Relaxed crystal structures

Cs2InNbSe4 (C2), relaxed in r2SCAN+rVV10:
{"group": "C2", "cell": {"a": 7.804, "b": 12.115, "c": 7.42, "beta": 119.1}, "sites": [["Cs", "2a", 0, 0.36, 0], ["Cs", "2b", 0, 0.6489, 0.5], ["Nb", "2a", 0, -0.0076, 0], ["In", "2b", 0, 0.0334, 0.5], ["Se", "4c", 0.2097, 0.1094, 0.9317], ["Se", "4c", 0.8192, 0.8921, 0.6786]]}

Tl2InBSe6 (P1), relaxed in r2SCAN+rVV10:
{"group": "P1", "cell": {"a": 7.215, "b": 7.076, "c": 6.782, "alpha": 105.76, "beta": 106.01, "gamma": 114.91}, "sites": [["Tl", "1a", 0.649, 0.289, 0.38], ["Tl", "1a", 0.297, 0.6525, 0.8788], ["In", "1a", 0.0046, 0.945, 0.4689], ["B", "1a", 0.9598, 0.0326, -0.0259], ["Se", "1a", 0.0858, 0.2486, 0.3135], ["Se", "1a", 0.2381, 0.1326, 0.9049], ["Se", "1a", 0.7661, 0.6777, 0.8818], ["Se", "1a", 0.7102, 0.0684, 0.7762], ["Se", "1a", -0.0148, 0.6166, 0.1603], ["Se", "1a", 0.5834, 0.7634, 0.4126]]}

Cs2InBSe6 (P1), relaxed in r2SCAN+rVV10:
{"group": "P1", "cell": {"a": 7.573, "b": 7.492, "c": 6.777, "alpha": 103.05, "beta": 99.82, "gamma": 117.39}, "sites": [["Cs", "1a", 0.645, 0.295, 0.38], ["Cs", "1a", 0.317, 0.6443, 0.8318], ["In", "1a", 0.0365, 0.9767, 0.4734], ["B", "1a", 1.0241, 0.0571, 0.9811], ["Se", "1a", 0.1325, 0.2613, 0.2911], ["Se", "1a", 0.2739, 0.134, 0.8622], ["Se", "1a", 0.8479, 0.7294, 0.9294], ["Se", "1a", 0.8046, 0.1165, 0.8346], ["Se", "1a", 1.0478, 0.682, 0.2005], ["Se", "1a", 0.654, 0.8383, 0.4907]]}

CsPbInSe3 (Cmcm), relaxed in PBE:
{"group": "Cmcm", "cell": {"a": 4.429, "b": 16.528, "c": 12.023}, "sites": [["Cs", "4c", 0, 0.7425, 0.25], ["Pb", "4a", 0, 0, 0], ["In", "4c", 0, 0.4584, 0.25], ["Se", "8f", 0, 0.3764, 0.0683], ["Se", "4c", 0, 0.0571, 0.25]]}

CsPbInSe3 (Cmcm), relaxed in r2SCAN+rVV10:
{"group": "Cmcm", "cell": {"a": 4.341, "b": 15.984, "c": 11.757}, "sites": [["Cs", "4c", 0, 0.7372, 0.25], ["Pb", "4a", 0, 0, 0], ["In", "4c", 0, 0.4534, 0.25], ["Se", "8f", 0, 0.371, 0.0645], ["Se", "4c", 0, 0.0552, 0.25]]}

CsSrInSe3 (Cmcm), relaxed in PBE:
{"group": "Cmcm", "cell": {"a": 4.456, "b": 16.495, "c": 12.258}, "sites": [["Cs", "4c", 0, 0.7457, 0.25], ["Sr", "4a", 0, 0, 0], ["In", "4c", 0, 0.4603, 0.25], ["Se", "8f", 0, 0.3783, 0.0726], ["Se", "4c", 0, 0.0588, 0.25]]}

CsPb2InSe4 (Cmcm), relaxed in r2SCAN+rVV10:
{"group": "Cmcm", "cell": {"a": 4.308, "b": 15.758, "c": 15.291}, "sites": [["Cs", "4c", 0, 0.1091, 0.25], ["Pb", "8f", 0, 0.3751, 0.0445], ["In", "4c", 0, 0.8302, 0.25], ["Se", "8f", 0, 0.7441, 0.1101], ["Se", "4c", 0, 0.4285, 0.25], ["Se", "4a", 0, 0, 0]]}

TlPb2InSe4 (Cmcm), relaxed in r2SCAN+rVV10:
{"group": "Cmcm", "cell": {"a": 4.258, "b": 14.872, "c": 15.291}, "sites": [["Tl", "4c", 0, 0.1214, 0.25], ["Pb", "8f", 0, 0.3719, 0.0468], ["In", "4c", 0, 0.8401, 0.25], ["Se", "8f", 0, 0.7317, 0.1199], ["Se", "4c", 0, 0.4441, 0.25], ["Se", "4a", 0, 0, 0]]}

CsCaInSe3 (Cmcm), relaxed in PBE:
{"group": "Cmcm", "cell": {"a": 4.347, "b": 16.513, "c": 11.674}, "sites": [["Cs", "4c", 0, 0.7461, 0.25], ["Ca", "4a", 0, 0, 0], ["In", "4c", 0, 0.4619, 0.25], ["Se", "8f", 0, 0.3826, 0.0618], ["Se", "4c", 0, 0.0607, 0.25]]}

CsBaInSe3 (Cmcm), relaxed in PBE:
{"group": "Cmcm", "cell": {"a": 4.57, "b": 16.419, "c": 12.971}, "sites": [["Cs", "4c", 0, 0.7455, 0.25], ["Ba", "4a", 0, 0, 0], ["In", "4c", 0, 0.4588, 0.25], ["Se", "8f", 0, 0.3742, 0.084], ["Se", "4c", 0, 0.0568, 0.25]]}

CsSc2InSe4 (R-3m), relaxed in r2SCAN+rVV10:
{"group": "R-3m", "cell": {"a": 3.959, "c": 47.434}, "sites": [["Cs", "3a", 0, 0, 0], ["In", "3b", 0, 0, 0.5], ["Sc", "6c", 0, 0, 0.754], ["Se", "6c", 0, 0, 0.3894], ["Se", "6c", 0, 0, 0.1191]]}

CsSrInSe3 (Cmcm), relaxed in r2SCAN+rVV10:
{"group": "Cmcm", "cell": {"a": 4.389, "b": 15.921, "c": 11.947}, "sites": [["Cs", "4c", 0, 0.7384, 0.25], ["Sr", "4a", 0, 0, 0], ["In", "4c", 0, 0.4535, 0.25], ["Se", "8f", 0, 0.3717, 0.068], ["Se", "4c", 0, 0.0552, 0.25]]}
